Relaxed structures: Fm-3m BaSe(100) on I41/amd ScVO4(110)

4 cells of BaSe(100) on 3 of ScVO4(110), with [01-1] along [1-10]; the film is strained by +2.5% and −1.8% in the plane and +0.1% along its normal. The learned potential PET-MAD placed the film on the substrate, for up to three pairs of terminations. DFT then relaxed up to 6 Å on each side of the interface, with the rest of the substrate held and the rest of the film rigid, and the same atoms of each slab alone.

The interface (24 Ba, 96 O, 24 Sc, 24 Se and 24 V atoms), relaxed in r2SCAN+rVV10:
192
Lattice="-8.0754 5.1561 0 -0.9006 -10.3123 0 0 0 51.2" pbc="T T F"
O -2.234 -9.207 6.649
O -1.935 -6.25 6.646
O -4.626 -4.051 6.649
O -4.327 -1.094 6.646
O -7.017 1.105 6.649
O -6.718 4.062 6.646
V -2.093 -7.728 7.484
V -4.485 -2.572 7.484
V -6.876 2.584 7.484
Sc -6.131 -5.147 7.742
Sc -8.523 0.009 7.742
Sc -2.839 0.009 7.742
O -3.512 -8.028 8.454
O -0.689 -7.435 8.471
O -5.903 -2.872 8.454
O -3.081 -2.279 8.471
O -8.295 2.284 8.454
O -5.472 2.877 8.471
O -4.682 -5.574 9.107
O -7.585 -4.732 9.105
O -1.901 -4.732 9.105
O -7.073 -0.418 9.107
O -1.39 -0.418 9.107
O -4.293 0.424 9.105
Sc -4.936 -7.732 9.954
V -8.974 -5.155 10.01
V -3.29 -5.155 10.01
Sc -7.327 -2.576 9.954
Sc -1.643 -2.576 9.954
V -5.682 0.001 10.01
O -1.094 -8.915 10.937
O -3.093 -6.558 10.927
O -3.485 -3.759 10.937
O -5.485 -1.402 10.927
O -5.877 1.397 10.937
O -7.876 3.754 10.927
O -5.948 -6.576 11.469
O -6.317 -3.738 11.466
O -0.633 -3.738 11.466
O -8.339 -1.42 11.469
O -2.656 -1.42 11.469
O -3.025 1.418 11.466
Sc -2.096 -7.734 12.394
V -6.134 -5.156 12.394
V -0.45 -5.156 12.394
Sc -4.488 -2.578 12.394
V -2.842 0 12.394
Sc -6.88 2.578 12.394
O -7.502 -5.579 13.319
O -1.818 -5.579 13.319
O -4.766 -4.733 13.319
O -4.21 -0.423 13.319
O -7.158 0.423 13.319
O -1.474 0.423 13.319
O -3.57 -7.311 13.864
O -8.698 -3.001 13.864
O -3.014 -3.001 13.864
O -5.962 -2.155 13.864
O -0.278 -2.155 13.864
O -5.406 2.155 13.864
Sc -3.292 -5.156 14.789
V -7.33 -2.578 14.789
V -1.646 -2.578 14.789
Sc -5.684 0 14.789
Sc 0 0 14.789
V -4.038 2.578 14.789
O -5.13 -6.315 15.714
O -7.138 -3.997 15.714
O -1.454 -3.997 15.714
O -7.522 -1.159 15.714
O -1.838 -1.159 15.714
O -3.846 1.159 15.714
O -1.905 -9.153 16.259
O -2.288 -6.315 16.259
O -4.296 -3.997 16.259
O -4.68 -1.159 16.259
O -6.688 1.159 16.259
O -7.071 3.997 16.259
V -2.096 -7.734 17.184
Sc -6.134 -5.156 17.184
Sc -0.45 -5.156 17.184
V -4.488 -2.578 17.184
Sc -2.842 0 17.184
V -6.88 2.578 17.184
O -3.464 -8.157 18.11
O -0.728 -7.311 18.11
O -5.856 -3.001 18.11
O -3.12 -2.155 18.11
O -8.248 2.155 18.11
O -5.511 3.001 18.11
O -4.66 -5.579 18.654
O -7.608 -4.733 18.654
O -1.924 -4.733 18.654
O -7.052 -0.423 18.654
O -1.368 -0.423 18.654
O -4.316 0.423 18.654
V -3.292 -5.156 19.58
Sc -7.33 -2.578 19.58
Sc -1.646 -2.578 19.58
V -5.684 0 19.58
V 0 0 19.58
Sc -4.038 2.578 19.58
O -1.095 -8.887 20.496
O -3.138 -6.594 20.495
O -3.468 -3.737 20.51
O -5.505 -1.428 20.502
O -5.869 1.416 20.518
O -7.924 3.724 20.507
O -5.98 -6.487 20.93
O -8.3 -1.32 20.94
O -2.695 -1.354 20.983
O -6.341 -3.738 21.078
O -0.615 -3.743 21.116
O -3.047 1.405 21.106
Sc -2.178 -7.769 21.951
V -6.167 -5.177 21.96
Sc -4.53 -2.593 21.967
V -8.489 -0.031 21.994
V -2.877 -0.031 22.01
Sc -6.933 2.561 21.98
O -7.617 -5.57 22.795
O -1.88 -5.61 22.784
O -4.739 -4.753 22.853
O -4.301 -0.41 22.881
O -1.46 0.357 22.924
O -7.095 0.358 22.956
O -8.634 -2.719 23.203
O -2.928 -2.644 23.325
O -5.317 2.609 23.297
O -3.501 -7.536 23.609
O -5.862 -2.385 23.615
O -8.278 2.753 23.652
Sc -3.369 -5.463 24.159
Sc -0.08 -0.32 24.262
V -7.436 -2.73 24.364
Sc -5.758 -0.376 24.373
V -1.742 -2.724 24.495
V -4.136 2.526 24.47
O -4.902 -6.317 25.327
O -2.218 -4.198 25.284
O -7.811 -4.139 25.26
O -7.423 -1.316 25.312
O -4.65 1.097 25.33
O -1.607 -1.262 25.39
Se -4.605 -1.7 27.795
Se -2.939 -8.105 27.959
Ba -3.764 -4.914 27.957
Ba -7.816 -2.343 27.952
Ba -5.301 1.562 28.046
Se -7.074 -5.61 28.125
Se -0.439 -4.217 28.121
Ba -1.337 -1.041 28.119
Ba -2.96 -8.107 31.288
Ba -7.019 -5.553 31.323
Se -3.761 -4.89 31.254
Ba -0.494 -4.262 31.318
Se -7.79 -2.328 31.295
Ba -4.569 -1.688 31.27
Se -5.293 1.524 31.322
Se -1.329 -1.029 31.352
Se -2.975 -8.126 34.607
Se -7.012 -5.548 34.607
Ba -3.759 -4.903 34.607
Se -0.505 -4.259 34.607
Ba -7.797 -2.325 34.607
Se -4.543 -1.681 34.607
Ba -1.29 -1.036 34.607
Ba -5.327 1.542 34.607
Ba -2.975 -8.126 37.916
Ba -7.012 -5.548 37.916
Se -3.759 -4.903 37.916
Ba -0.505 -4.259 37.916
Se -7.797 -2.325 37.916
Ba -4.543 -1.681 37.916
Se -1.29 -1.036 37.916
Se -5.327 1.542 37.916
Se -2.974 -8.124 41.226
Se -7.012 -5.546 41.226
Ba -3.756 -4.901 41.231
Se -0.505 -4.257 41.226
Ba -7.794 -2.323 41.231
Se -4.543 -1.679 41.226
Ba -1.287 -1.034 41.231
Ba -5.325 1.544 41.231
Ba -2.974 -8.126 44.454
Ba -7.011 -5.548 44.454
Se -3.758 -4.903 44.478
Ba -0.504 -4.259 44.454
Se -7.796 -2.325 44.478
Ba -4.542 -1.681 44.454
Se -1.289 -1.036 44.478
Se -5.327 1.542 44.478

The strained slab of Fm-3m BaSe(100) alone (24 Ba and 24 Se atoms), relaxed in r2SCAN+rVV10:
48
Lattice="-8.0754 5.1561 0 -0.9006 -10.3123 0 0 0 30.24" pbc="T T F"
Se -2.963 -8.117 6.904
Se -7.001 -5.539 6.904
Ba -3.747 -4.895 6.928
Se -0.494 -4.25 6.904
Ba -7.785 -2.317 6.928
Se -4.532 -1.672 6.904
Ba -1.278 -1.028 6.928
Ba -5.315 1.55 6.928
Ba -2.964 -8.117 10.151
Ba -7.001 -5.539 10.151
Se -3.748 -4.893 10.156
Ba -0.494 -4.25 10.151
Se -7.786 -2.315 10.156
Ba -4.532 -1.671 10.151
Se -1.279 -1.026 10.156
Se -5.317 1.552 10.156
Se -2.964 -8.117 13.465
Se -7.001 -5.539 13.465
Ba -3.748 -4.894 13.465
Se -0.494 -4.25 13.465
Ba -7.786 -2.316 13.465
Se -4.532 -1.672 13.465
Ba -1.279 -1.027 13.465
Ba -5.316 1.551 13.465
Ba -2.964 -8.117 16.774
Ba -7.001 -5.539 16.774
Se -3.748 -4.894 16.774
Ba -0.494 -4.25 16.774
Se -7.786 -2.316 16.774
Ba -4.532 -1.672 16.774
Se -1.279 -1.027 16.774
Se -5.316 1.551 16.774
Se -2.963 -8.115 20.084
Se -7.001 -5.537 20.084
Ba -3.745 -4.892 20.089
Se -0.494 -4.248 20.084
Ba -7.783 -2.314 20.089
Se -4.532 -1.67 20.084
Ba -1.276 -1.025 20.089
Ba -5.314 1.553 20.089
Ba -2.963 -8.117 23.312
Ba -7 -5.539 23.312
Se -3.747 -4.894 23.336
Ba -0.493 -4.25 23.312
Se -7.785 -2.316 23.336
Ba -4.531 -1.672 23.312
Se -1.278 -1.027 23.336
Se -5.316 1.551 23.336
